Relaxed structures: HfB2 on AlAs(110)

The contact is strained to fit the semiconductor's face, in one or more orientations, and the learned potential PET-MAD chose the terminations. DFT then relaxed each cell, with the semiconductor's middle held.

A periodic cell with two interfaces (Al59As61B80Hf50), relaxed in r2SCAN:
250
Lattice="0 5.6763 0 -16.0551 0 0 -6.4847 2.8199 46.2664" pbc="T T T"
Al -14.048 2.838 0
Al -10.034 2.838 0
Al -6.021 2.838 0
Al -2.007 2.838 0
As -12.041 4.257 0
As -8.027 4.257 0
As -4.014 4.257 0
As 0 4.257 0
As -14.048 1.419 2.007
As -10.034 1.419 2.007
As -6.021 1.419 2.007
As -2.007 1.419 2.007
Al -16.055 5.676 2.007
Al -12.041 5.676 2.007
Al -8.027 5.676 2.007
Al -4.014 5.676 2.007
Al -14.048 2.838 4.014
Al -10.034 2.838 4.014
Al -6.021 2.838 4.014
Al -2.007 2.838 4.014
As -16.055 4.257 4.014
As -12.041 4.257 4.014
As -8.027 4.257 4.014
As -4.014 4.257 4.014
As -14.048 1.419 6.021
As -10.034 1.419 6.021
As -6.021 1.419 6.021
As -2.007 1.419 6.021
Al -16.055 5.676 6.021
Al -12.041 5.676 6.021
Al -8.027 5.676 6.021
Al -4.014 5.676 6.021
Al -10.039 2.831 8.04
Al -6.018 2.825 8.04
Al -2.015 2.825 8.041
Al -14.045 2.871 8.007
As -8.037 4.237 8.01
As -16.065 4.26 8.014
As -12.033 4.276 8.022
As -4.008 4.248 8.051
As -6.023 1.296 9.979
As -14.047 1.492 10.027
Al -8.058 5.642 10.013
Al -16.041 5.739 9.969
Al -12.041 5.757 9.983
As -2.01 1.42 10.071
As -10.027 1.46 10.091
Al -4 5.627 10.095
As -7.984 4.137 11.938
Al -6.093 2.574 12.024
Al -14.045 3.01 11.968
As -4.063 3.984 11.992
As -16.047 4.408 11.988
As -12.046 4.413 11.999
Al -1.897 2.842 12.089
Al -10.092 2.9 12.127
Al -7.151 4.766 14.114
Al -15.868 5.689 14.092
Al -12.286 5.692 14.093
As -14.075 1.975 14.167
As -6.33 1.531 14.266
As -17.797 1.848 14.306
As -10.351 1.859 14.329
As -4.335 4.402 14.392
Hf -15.719 3.268 16.241
Hf -12.463 3.271 16.251
Hf -6.091 3.326 16.311
Hf -2.849 3.319 16.314
Hf -9.289 3.36 16.332
Hf -14.08 6.063 16.35
Hf -4.505 6.199 16.275
Hf -17.315 6.092 16.418
Hf -10.855 6.09 16.437
Hf -7.729 6.172 16.376
B -15.693 1.393 17.957
B -12.497 1.397 17.966
B -9.288 1.442 18.01
B -6.081 1.444 17.978
B -2.865 1.419 17.983
B -17.305 2.335 17.978
B -14.095 2.327 17.954
B -10.888 2.341 17.99
B -7.681 2.387 17.989
B -4.475 2.38 17.95
B -17.297 4.215 17.976
B -14.096 4.197 17.957
B -10.895 4.217 17.999
B -7.677 4.281 18.016
B -4.472 4.281 17.969
B -15.695 5.135 17.983
B -12.497 5.138 17.996
B -9.273 5.189 18.019
B -6.076 5.223 17.969
B -2.883 5.197 17.967
Hf -15.699 3.279 19.68
Hf -12.498 3.28 19.687
Hf -9.285 3.301 19.709
Hf -6.073 3.32 19.691
Hf -2.862 3.303 19.678
Hf -17.309 6.127 19.691
Hf -14.098 6.117 19.685
Hf -10.897 6.131 19.711
Hf -7.673 6.154 19.704
Hf -4.465 6.152 19.69
B -18.913 1.415 21.401
B -15.704 1.401 21.404
B -12.498 1.401 21.409
B -9.287 1.414 21.416
B -6.068 1.421 21.411
B -17.31 2.344 21.398
B -14.1 2.334 21.4
B -10.891 2.344 21.411
B -7.675 2.359 21.41
B -4.465 2.355 21.402
B -17.307 4.245 21.398
B -14.101 4.239 21.4
B -10.893 4.244 21.414
B -7.676 4.256 21.412
B -4.464 4.261 21.404
B -18.917 5.192 21.4
B -15.705 5.177 21.407
B -12.496 5.176 21.411
B -9.282 5.19 21.416
B -6.069 5.197 21.406
Hf -18.913 3.304 23.112
Hf -15.704 3.293 23.112
Hf -12.498 3.289 23.119
Hf -9.283 3.299 23.119
Hf -6.069 3.309 23.116
Hf -17.309 6.136 23.111
Hf -14.098 6.127 23.114
Hf -10.892 6.132 23.117
Hf -7.678 6.142 23.118
Hf -4.463 6.146 23.112
B -14.098 2.339 24.822
B -10.89 2.342 24.824
B -17.31 2.351 24.818
B -7.676 2.354 24.821
B -4.464 2.359 24.824
B -14.098 4.239 24.826
B -10.892 4.241 24.827
B -17.306 4.251 24.821
B -7.679 4.254 24.824
B -4.464 4.259 24.824
B -18.915 5.195 24.824
B -15.703 5.181 24.825
B -12.494 5.174 24.83
B -9.284 5.185 24.829
B -6.069 5.198 24.826
B -18.914 7.096 24.821
B -15.701 7.081 24.824
B -12.495 7.079 24.829
B -9.287 7.084 24.828
B -6.07 7.098 24.824
Hf -18.916 3.313 26.537
Hf -15.7 3.293 26.53
Hf -12.494 3.282 26.545
Hf -9.287 3.294 26.532
Hf -6.068 3.314 26.539
Hf -17.306 6.142 26.533
Hf -14.095 6.118 26.547
Hf -10.893 6.119 26.548
Hf -7.679 6.143 26.534
Hf -4.464 6.16 26.542
B -14.092 2.303 28.242
B -10.894 2.302 28.241
B -17.32 2.356 28.231
B -7.666 2.356 28.232
B -17.303 4.276 28.231
B -7.683 4.278 28.232
B -15.698 5.181 28.246
B -9.288 5.182 28.246
B -18.923 7.119 28.243
B -15.694 7.057 28.242
B -9.292 7.058 28.243
B -6.061 7.119 28.243
B -4.464 2.385 28.261
B -14.09 4.236 28.271
B -10.897 4.236 28.271
B -4.464 4.276 28.256
B -18.917 5.226 28.263
B -12.494 5.166 28.278
B -6.068 5.226 28.264
B -12.494 7.04 28.273
Hf -15.727 3.254 29.812
Hf -9.26 3.254 29.812
Hf -12.494 3.226 29.885
Hf -18.873 3.358 29.885
Hf -6.111 3.356 29.886
Hf -4.465 6.141 29.926
Hf -17.306 6.192 29.895
Hf -7.68 6.193 29.893
Hf -14.113 6.115 29.981
Hf -10.872 6.116 29.981
As -16.368 4.634 31.922
As -8.63 4.642 31.921
As -20.526 4.052 32.042
As -12.496 4.79 32.081
Al -19.159 7.402 32.101
Al -5.834 7.398 32.101
Al -14.301 2.834 32.153
Al -10.69 2.837 32.154
Al -20.527 5.45 34.166
Al -16.45 5.671 34.163
Al -8.55 5.674 34.164
As -14.509 7.214 34.244
As -10.491 7.215 34.245
Al -12.5 5.829 34.285
As -18.531 6.892 34.358
As -6.467 6.893 34.358
Al -18.513 2.78 36.24
Al -6.489 2.781 36.24
As -20.529 4.142 36.241
As -16.512 4.242 36.191
As -8.491 4.243 36.191
As -12.502 4.3 36.222
Al -14.503 2.875 36.278
Al -10.5 2.876 36.279
Al -20.531 5.634 38.21
Al -16.518 5.648 38.22
Al -8.488 5.648 38.221
Al -12.503 5.68 38.25
As -14.513 7.082 38.246
As -10.493 7.083 38.246
As -18.518 7.059 38.254
As -6.488 7.059 38.253
Al -18.526 2.82 40.246
Al -14.512 2.82 40.246
Al -10.499 2.82 40.246
Al -6.485 2.82 40.246
As -20.533 4.239 40.246
As -16.519 4.239 40.246
As -12.505 4.239 40.246
As -8.492 4.239 40.246
Al -20.533 5.658 42.253
Al -16.519 5.658 42.253
Al -12.505 5.658 42.253
Al -8.492 5.658 42.253
As -18.526 7.077 42.253
As -14.512 7.077 42.253
As -10.499 7.077 42.253
As -6.485 7.077 42.253
Al -18.526 2.82 44.259
Al -14.512 2.82 44.259
Al -10.499 2.82 44.259
Al -6.485 2.82 44.259
As -20.533 4.239 44.259
As -16.519 4.239 44.259
As -12.505 4.239 44.259
As -8.492 4.239 44.259

A periodic cell with two interfaces (Al36As39B60Hf36), relaxed in r2SCAN:
171
Lattice="4.0138 5.6763 0 -8.0275 5.6763 0 -0.0191 3.4791 40.6225" pbc="T T T"
Al -2.007 2.838 0
Al 2.007 2.838 0
As -4.014 4.257 0
As 0 4.257 0
Al -2.007 8.514 0
As -4.014 9.934 0
Al -4.014 5.676 2.007
Al 0 5.676 2.007
As -6.021 7.095 2.007
As -2.007 7.095 2.007
As 2.007 7.095 2.007
Al -4.014 11.353 2.007
Al -2.007 2.838 4.014
As -4.014 4.257 4.014
As 0 4.257 4.014
Al -6.021 8.515 4.014
Al -2.007 8.515 4.014
As -4.014 9.934 4.014
Al -4.014 5.676 6.021
Al 0 5.676 6.021
As -6.021 7.095 6.021
As -2.007 7.095 6.021
As 2.007 7.095 6.021
Al -4.014 11.353 6.021
Al -2.034 2.85 8.034
As -0.009 4.249 8.031
Al -6.008 8.554 7.985
As -3.974 9.922 8.009
As -4.053 4.245 8.08
Al -2.006 8.429 8.106
Al -4.021 11.434 9.929
Al -0.086 5.702 10.019
As -5.956 7.115 9.982
As 1.96 7.093 10.02
Al -3.96 5.594 10.18
As -2.045 7.111 10.171
Al -5.947 8.702 11.864
As -3.954 10.117 12.001
As -0.121 4.249 12.062
Al -1.551 2.214 12.341
As -4.151 4.538 12.663
Al -6.936 6.479 12.899
As -2.131 7.291 13.072
Hf -1.783 4.942 14.319
Hf 2.766 5.888 14.343
Hf 0.199 7.823 14.331
Hf -2.487 9.649 14.307
Hf 0.788 3.073 14.402
Hf -4.502 6.839 14.355
B -6.883 6.351 15.202
B -4.886 9.194 15.244
B -1.495 2.598 15.283
B -4.178 4.473 15.302
B 0.515 5.45 15.285
B -2.174 7.301 15.307
B -0.191 1.626 16.149
B -5.511 5.408 16.131
B -3.518 8.254 16.147
B -2.839 3.538 16.151
B 1.831 4.47 16.163
B -0.835 6.368 16.166
Hf -3.177 5.886 17.048
Hf -5.866 7.774 17.04
Hf -3.862 10.62 17.026
Hf -0.507 4.005 17.067
Hf 1.502 6.849 17.06
Hf -1.165 8.726 17.052
B 1.839 4.471 17.979
B -0.843 6.368 17.98
B 3.846 7.302 17.969
B -3.518 8.252 17.966
B 1.167 9.207 17.981
B -1.517 11.091 17.965
B 0.496 5.419 18.882
B -2.177 7.311 18.881
B 2.505 8.255 18.883
B -4.855 9.198 18.875
B -0.173 10.147 18.88
B -2.852 12.033 18.874
Hf 0.833 3.046 19.769
Hf -1.844 4.944 19.776
Hf 2.84 5.888 19.77
Hf -4.526 6.835 19.767
Hf 0.162 7.782 19.776
Hf -2.515 9.673 19.765
B 0.497 5.416 20.681
B -2.181 7.309 20.68
B 2.504 8.252 20.68
B -4.854 9.198 20.678
B -0.176 10.146 20.678
B -2.848 12.036 20.678
B 1.836 4.469 21.587
B -0.841 6.363 21.587
B 3.84 7.305 21.588
B -3.519 8.253 21.586
B 1.166 9.197 21.587
B -1.512 11.092 21.583
Hf -0.505 3.997 22.496
Hf -3.183 5.887 22.493
Hf 1.499 6.832 22.495
Hf -5.861 7.779 22.494
Hf -1.176 8.726 22.494
Hf -3.852 10.618 22.497
B -0.842 6.362 23.385
B -3.517 8.254 23.385
B 1.165 9.195 23.383
B -6.189 10.148 23.388
B -1.514 11.087 23.381
B -4.192 12.98 23.387
B 0.5 5.416 24.292
B -2.183 7.31 24.291
B 2.505 8.244 24.294
B -4.848 9.198 24.294
B -0.17 10.14 24.28
B -2.863 12.038 24.295
Hf -1.841 4.939 25.199
Hf -4.528 6.822 25.202
Hf 0.158 7.78 25.217
Hf -7.198 8.737 25.207
Hf -2.506 9.679 25.219
Hf -5.201 11.558 25.236
B 0.504 5.424 26.116
B -2.18 7.297 26.109
B 2.491 8.258 26.112
B -4.862 9.201 26.108
B -0.171 10.135 26.087
B -2.855 12.027 26.111
B -3.512 8.247 26.948
B -0.855 6.371 27.011
B 1.184 9.187 26.993
B -6.193 10.126 27.03
B -1.492 11.09 27.006
B -4.211 13.022 26.964
Hf -5.864 7.751 27.832
Hf -0.531 4.062 27.881
Hf -3.126 5.785 27.874
Hf -1.157 8.74 27.891
Hf 1.419 6.845 27.976
Hf -3.814 10.61 27.961
As -3.539 8.022 29.1
As -4.188 13.042 29.124
As -2.1 4.872 30.408
Al 0.079 8.833 30.448
As -1.963 10.622 30.443
As -6.23 10.776 30.439
Al -0.067 3.578 30.871
Al -4.093 9.536 30.965
Al -2.036 6.281 32.508
Al -2 11.935 32.529
Al 1.891 6.314 32.6
As -4.061 7.734 32.614
As -0.072 7.732 32.63
As -4.053 13.327 32.657
Al -0.019 3.479 34.602
As -2.026 4.898 34.602
Al -4.033 9.155 34.602
Al -0.019 9.155 34.602
As -6.04 10.575 34.602
As -2.026 10.575 34.602
Al -2.026 6.317 36.609
Al 1.988 6.317 36.609
As -4.033 7.736 36.609
As -0.019 7.736 36.609
Al -2.026 11.994 36.609
As -4.033 13.413 36.609
Al -0.019 3.479 38.616
As -2.026 4.898 38.616
Al -4.033 9.155 38.616
Al -0.019 9.155 38.616
As -6.04 10.575 38.616
As -2.026 10.575 38.616

A periodic cell with two interfaces (Al60As62B88Hf55), relaxed in r2SCAN:
265
Lattice="8.0275 0 0 0 11.3526 0 -1.7508 -2.0903 46.9747" pbc="T T T"
Al 2.007 2.838 0
Al 6.021 2.838 0
As 0 4.257 0
As 4.014 4.257 0
Al 2.007 8.514 0
Al 6.021 8.514 0
As 0 9.934 0
As 4.014 9.934 0
Al 0 0 2.007
Al 4.014 0 2.007
As 2.007 1.419 2.007
As 6.021 1.419 2.007
Al 0 5.676 2.007
Al 4.014 5.676 2.007
As 2.007 7.095 2.007
As 6.021 7.095 2.007
Al 2.007 2.838 4.014
Al 6.021 2.838 4.014
As 0 4.257 4.014
As 4.014 4.257 4.014
Al 2.007 8.514 4.014
Al 6.021 8.514 4.014
As 0 9.934 4.014
As 4.014 9.934 4.014
Al 0 0 6.021
Al 4.014 0 6.021
As 2.007 1.419 6.021
As 6.021 1.419 6.021
Al 0 5.676 6.021
Al 4.014 5.676 6.021
As 2.007 7.095 6.021
As 6.021 7.095 6.021
As -0.022 4.215 7.995
As 4.018 4.187 7.971
Al 2.005 8.575 7.992
Al 6.021 8.55 8.011
As -0.008 9.979 8.043
As 4.02 9.972 8.032
Al 1.99 2.806 8.056
Al 6.019 2.774 8.075
Al -0.006 5.73 9.904
Al 4.021 5.707 9.859
As 2.02 7.057 9.89
As 5.997 7.113 9.985
Al -0.006 -0.003 10.098
Al 3.981 -0.012 10.078
As 1.993 1.42 10.12
As 6.005 1.407 10.18
As 0.085 4.376 11.894
As 3.994 4.394 11.867
As -0.012 9.684 11.906
Al 6.049 3.089 12.013
Al 1.977 8.29 11.972
As 3.864 9.832 12.004
Al 2.054 2.939 12.07
Al 5.908 8.434 12.065
Al -0.13 5.33 14.13
Al 4.036 5.358 14.106
Al 3.51 -0.499 14.207
As 5.927 7.089 14.169
As 1.998 7.301 14.292
Al 0.394 9.998 14.255
As 2.239 2.22 14.397
As 6.078 -0.096 14.508
As 6.06 3.154 14.461
Hf 0.386 2.88 16.42
Hf 6.229 4.94 16.448
Hf 4.035 6.968 16.427
Hf 2.546 0.726 16.532
Hf 3.327 3.841 16.46
Hf 1.148 5.93 16.532
Hf 6.971 8.03 16.454
Hf 1.871 9.063 16.463
Hf -0.359 -0.293 16.608
Hf 5.509 1.753 16.552
Hf 4.779 10.082 16.593
B 1.371 -0.608 18.248
B 4.276 0.42 18.246
B 0.876 1.124 18.217
B 7.207 1.478 18.224
B 3.788 2.143 18.205
B 2.088 2.494 18.191
B 6.716 3.192 18.195
B 5.016 3.538 18.195
B 1.609 4.204 18.19
B -0.098 4.562 18.191
B 4.533 5.251 18.195
B 2.836 5.589 18.188
B -0.578 6.281 18.193
B 5.748 6.629 18.183
B 2.347 7.307 18.203
B 0.645 7.656 18.201
B 5.264 8.327 18.212
B 3.557 8.675 18.214
B 0.166 9.364 18.245
B 6.485 9.706 18.25
B 3.066 10.39 18.243
B 5.981 0.074 18.268
Hf 3.311 3.867 19.949
Hf -0.331 -0.26 19.985
Hf 2.576 0.775 19.976
Hf 5.499 1.81 19.968
Hf 0.392 2.843 19.958
Hf 6.231 4.903 19.953
Hf 1.129 5.935 19.956
Hf 4.045 6.962 19.961
Hf 6.966 7.993 19.97
Hf 1.859 9.023 19.976
Hf 4.772 10.052 19.985
B 3.069 -0.95 21.725
B 1.369 -0.601 21.723
B 5.987 0.084 21.725
B 4.286 0.433 21.725
B 0.879 1.118 21.725
B 7.204 1.467 21.722
B 3.798 2.148 21.72
B 2.096 2.497 21.716
B 6.718 3.18 21.714
B 5.014 3.528 21.717
B 1.61 4.21 21.717
B -0.092 4.558 21.713
B 4.529 5.24 21.715
B 2.827 5.588 21.712
B -0.578 6.271 21.715
B 5.746 6.62 21.712
B 2.341 7.302 21.716
B 0.639 7.651 21.717
B 5.26 8.334 21.721
B 3.558 8.683 21.724
B 0.151 9.368 21.725
B 6.477 9.719 21.725
Hf -0.336 -0.261 23.478
Hf 2.582 0.776 23.481
Hf 5.502 1.806 23.48
Hf 0.394 2.839 23.478
Hf 3.314 3.87 23.476
Hf 6.232 4.898 23.472
Hf 1.124 5.931 23.471
Hf 4.043 6.962 23.473
Hf 6.962 7.993 23.475
Hf 1.854 9.028 23.477
Hf 4.771 10.059 23.477
B 3.068 -0.947 25.23
B 1.367 -0.597 25.231
B 5.987 0.084 25.233
B 4.286 0.433 25.24
B 0.88 1.117 25.239
B -0.824 1.465 25.236
B 3.799 2.148 25.236
B 2.096 2.495 25.239
B 6.718 3.177 25.237
B 5.016 3.525 25.238
B 1.611 4.208 25.236
B -0.092 4.556 25.238
B 4.53 5.238 25.234
B 2.828 5.587 25.234
B -0.578 6.27 25.23
B 5.747 6.619 25.227
B 2.341 7.304 25.229
B 0.638 7.653 25.226
B 5.258 8.338 25.229
B 3.558 8.687 25.23
B 0.148 9.373 25.23
B 6.475 9.722 25.229
Hf -0.339 -0.255 26.991
Hf 2.579 0.779 26.997
Hf 5.5 1.804 27.003
Hf 0.394 2.84 27
Hf 3.317 3.871 26.998
Hf 6.235 4.897 26.992
Hf 1.127 5.928 26.983
Hf 4.048 6.958 26.977
Hf 6.961 7.99 26.968
Hf 1.856 9.029 26.971
Hf 4.765 10.063 26.981
B 3.065 -0.941 28.742
B 1.366 -0.585 28.74
B 5.977 0.079 28.749
B -0.574 6.261 28.743
B 5.746 6.609 28.742
B 2.354 7.3 28.713
B 0.646 7.642 28.705
B 5.254 8.325 28.713
B 3.56 8.68 28.709
B 0.14 9.367 28.693
B 6.464 9.711 28.715
B 4.276 0.43 28.765
B 0.877 1.126 28.772
B -0.823 1.472 28.768
B 3.796 2.141 28.765
B 2.088 2.498 28.769
B 6.724 3.189 28.759
B 5.026 3.529 28.763
B 1.609 4.214 28.766
B -0.09 4.562 28.777
B 4.536 5.243 28.752
B 2.832 5.593 28.753
Hf 1.828 8.995 30.346
Hf 4.735 -1.341 30.431
Hf -0.332 -0.307 30.435
Hf 3.339 3.876 30.424
Hf -1.061 8.014 30.356
Hf 2.581 0.814 30.542
Hf 5.506 1.789 30.472
Hf 0.378 2.864 30.527
Hf 6.228 4.9 30.539
Hf 1.131 5.972 30.504
Hf 4.066 6.992 30.496
As 0.49 1.008 32.518
As 0.243 9.149 32.453
As 4.537 0.184 32.556
As 4.248 5.209 32.663
Al 2.605 7.95 32.704
Al 2.115 3.177 32.825
Al 6.259 3.26 32.849
As 0.138 4.979 32.781
Al 5.718 8.76 32.753
Al 4.327 0.856 34.903
Al 0.128 6.331 34.893
Al 0.319 0.99 34.956
Al 4.218 6.195 34.985
As 6.109 7.733 34.956
As 2.367 2.302 35.092
As 6.283 2.289 35.085
As 2.23 7.594 35.054
As 0.24 -0.687 36.794
As 4.255 -0.675 36.845
Al 6.243 9.244 36.884
Al 2.253 9.253 36.873
As 0.233 5.025 36.985
Al 6.29 3.609 37.096
Al 2.264 3.65 37.078
As 4.291 4.971 37.076
Al 0.254 0.683 38.897
Al 4.253 0.713 38.913
As 2.259 7.885 38.931
As 6.287 7.885 38.939
As 2.241 2.125 38.979
As 6.28 2.099 38.996
Al 0.257 6.46 38.961
Al 4.276 6.483 38.979
As 0.256 -0.671 40.954
As 4.27 -0.671 40.954
Al 2.263 3.586 40.954
Al 6.277 3.586 40.954
As 0.256 5.005 40.954
As 4.27 5.005 40.954
Al 2.263 9.262 40.954
Al 6.277 9.262 40.954
Al 0.256 0.748 42.961
Al 4.27 0.748 42.961
As 2.263 2.167 42.961
As 6.277 2.167 42.961
Al 0.256 6.424 42.961
Al 4.27 6.424 42.961
As 2.263 7.843 42.961
As 6.277 7.843 42.961
As 0.256 -0.671 44.968
As 4.27 -0.671 44.968
Al 2.263 3.586 44.968
Al 6.277 3.586 44.968
As 0.256 5.005 44.968
As 4.27 5.005 44.968
Al 2.263 9.262 44.968
Al 6.277 9.262 44.968

A periodic cell with two interfaces (Al43As47B64Hf40), relaxed in r2SCAN:
194
Lattice="0 5.6763 0 -12.0413 0 0 -1.0088 0.0053 46.4723" pbc="T T T"
Al -10.034 2.838 0
Al -6.021 2.838 0
Al -2.007 2.838 0
As -8.027 4.257 0
As -4.014 4.257 0
As 0 4.257 0
Al -12.041 0 2.007
Al -8.027 0 2.007
Al -4.014 0 2.007
As -10.034 1.419 2.007
As -6.021 1.419 2.007
As -2.007 1.419 2.007
Al -10.034 2.838 4.014
Al -6.021 2.838 4.014
Al -2.007 2.838 4.014
As -12.041 4.257 4.014
As -8.027 4.257 4.014
As -4.014 4.257 4.014
As -10.034 1.419 6.021
As -6.021 1.419 6.021
As -2.007 1.419 6.021
Al -12.041 5.676 6.021
Al -8.027 5.676 6.021
Al -4.014 5.676 6.021
Al -6.001 2.834 8.04
Al -2.027 2.833 8.04
Al -10.035 2.85 8.003
As -12.052 4.24 7.994
As -8.018 4.24 7.994
As -4.014 4.279 8.072
Al -12.037 0.02 9.955
Al -8.034 0.022 9.953
As -10.035 1.431 9.99
Al -4.013 0.012 10.119
As -6.033 1.409 10.05
As -1.995 1.41 10.052
Al -10.034 2.931 11.923
As -12.032 4.326 11.95
As -8.037 4.327 11.946
As -4.014 4.03 12.01
Al -6.126 2.78 12.091
Al -1.902 2.778 12.095
Al -11.771 5.589 14.028
Al -8.293 5.587 14.026
As -10.031 1.854 14.1
As -6.33 1.692 14.263
As -1.701 1.683 14.265
As -4.012 4.376 14.403
Hf -11.546 3.194 16.231
Hf -8.508 3.195 16.232
Hf -10.028 0.311 16.331
Hf -4.006 0.439 16.288
Hf -5.52 3.24 16.313
Hf -2.493 3.242 16.313
Hf -6.998 0.35 16.41
Hf -1.014 0.351 16.415
B -11.526 1.333 18.002
B -8.528 1.332 18
B -5.508 1.355 18.031
B -2.506 1.356 18.031
B -10.027 2.249 17.987
B -7.022 2.256 18.014
B -4.006 2.288 18.003
B -0.991 2.257 18.014
B -10.027 4.136 17.983
B -7.021 4.159 18.016
B -4.006 4.195 18.013
B -0.992 4.159 18.019
B -11.527 5.06 18.019
B -8.526 5.059 18.018
B -5.502 5.103 18.02
B -2.511 5.104 18.02
Hf -10.027 0.366 19.741
Hf -11.527 3.206 19.746
Hf -8.526 3.206 19.746
Hf -7.017 0.375 19.754
Hf -4.006 0.381 19.754
Hf -0.995 0.376 19.755
Hf -5.513 3.218 19.751
Hf -2.5 3.218 19.752
B -11.53 1.334 21.491
B -8.523 1.333 21.49
B -5.513 1.336 21.492
B -2.5 1.337 21.493
B -10.026 2.248 21.486
B -7.017 2.25 21.487
B -4.006 2.255 21.49
B -0.994 2.252 21.486
B -10.026 4.172 21.485
B -7.018 4.173 21.487
B -4.006 4.178 21.49
B -0.994 4.174 21.488
B -11.531 5.089 21.489
B -8.521 5.089 21.489
B -5.512 5.093 21.491
B -2.5 5.094 21.491
Hf -10.026 0.373 23.227
Hf -7.017 0.373 23.228
Hf -4.006 0.376 23.227
Hf -0.995 0.375 23.228
Hf -11.53 3.214 23.227
Hf -8.521 3.212 23.228
Hf -5.513 3.214 23.228
Hf -2.501 3.217 23.228
B -11.53 1.337 24.963
B -8.519 1.334 24.966
B -5.512 1.334 24.965
B -2.502 1.338 24.963
B -7.016 2.249 24.969
B -10.025 2.251 24.968
B -4.007 2.252 24.969
B -0.995 2.255 24.966
B -10.024 4.173 24.968
B -7.016 4.172 24.97
B -4.007 4.174 24.968
B -0.995 4.179 24.966
B -11.53 5.094 24.964
B -8.521 5.089 24.966
B -5.512 5.09 24.966
B -2.501 5.095 24.964
Hf -10.025 0.376 26.702
Hf -7.015 0.367 26.715
Hf -4.006 0.377 26.701
Hf -0.996 0.382 26.702
Hf -11.529 3.219 26.705
Hf -8.516 3.207 26.71
Hf -5.516 3.207 26.71
Hf -2.502 3.219 26.705
B -11.535 1.357 28.427
B -2.496 1.357 28.427
B -10.021 2.258 28.443
B -4.01 2.259 28.444
B -10.021 4.161 28.441
B -4.01 4.16 28.44
B -0.995 4.197 28.445
B -11.541 5.105 28.437
B -8.516 5.061 28.44
B -5.515 5.062 28.44
B -2.491 5.105 28.438
B -8.515 1.333 28.457
B -5.517 1.333 28.457
B -7.016 2.251 28.471
B -0.995 2.29 28.455
B -7.016 4.138 28.475
Hf -10.045 0.352 30.048
Hf -3.987 0.353 30.047
Hf -7.016 0.313 30.129
Hf -11.522 3.243 30.146
Hf -2.508 3.242 30.146
Hf -0.995 0.44 30.17
Hf -8.534 3.197 30.228
Hf -5.497 3.195 30.227
As -0.994 4.379 32.056
As -10.726 1.688 32.197
As -3.321 1.697 32.197
As -7.02 1.857 32.364
Al -8.758 5.59 32.435
Al -5.281 5.593 32.434
Al -10.934 2.781 34.37
Al -3.117 2.784 34.372
Al -7.024 2.936 34.541
As -1.004 4.034 34.45
As -9.023 4.331 34.517
As -5.027 4.334 34.518
Al -1.005 0.016 36.346
As -11.028 1.415 36.416
As -3.023 1.416 36.416
Al -9.028 0.026 36.514
Al -5.024 0.027 36.515
As -7.026 1.437 36.478
Al -11.061 2.838 38.43
Al -2.994 2.839 38.43
As -1.007 4.286 38.397
Al -7.028 2.855 38.467
As -9.044 4.246 38.476
As -5.011 4.246 38.476
Al -9.036 0.005 40.452
Al -5.023 0.005 40.452
Al -1.009 0.005 40.452
As -11.043 1.424 40.452
As -7.029 1.424 40.452
As -3.016 1.424 40.452
Al -11.043 2.843 42.459
Al -7.029 2.843 42.459
Al -3.016 2.843 42.459
As -9.036 4.262 42.459
As -5.023 4.262 42.459
As -1.009 4.262 42.459
Al -9.036 0.005 44.465
Al -5.023 0.005 44.465
Al -1.009 0.005 44.465
As -11.043 1.424 44.465
As -7.029 1.424 44.465
As -3.016 1.424 44.465
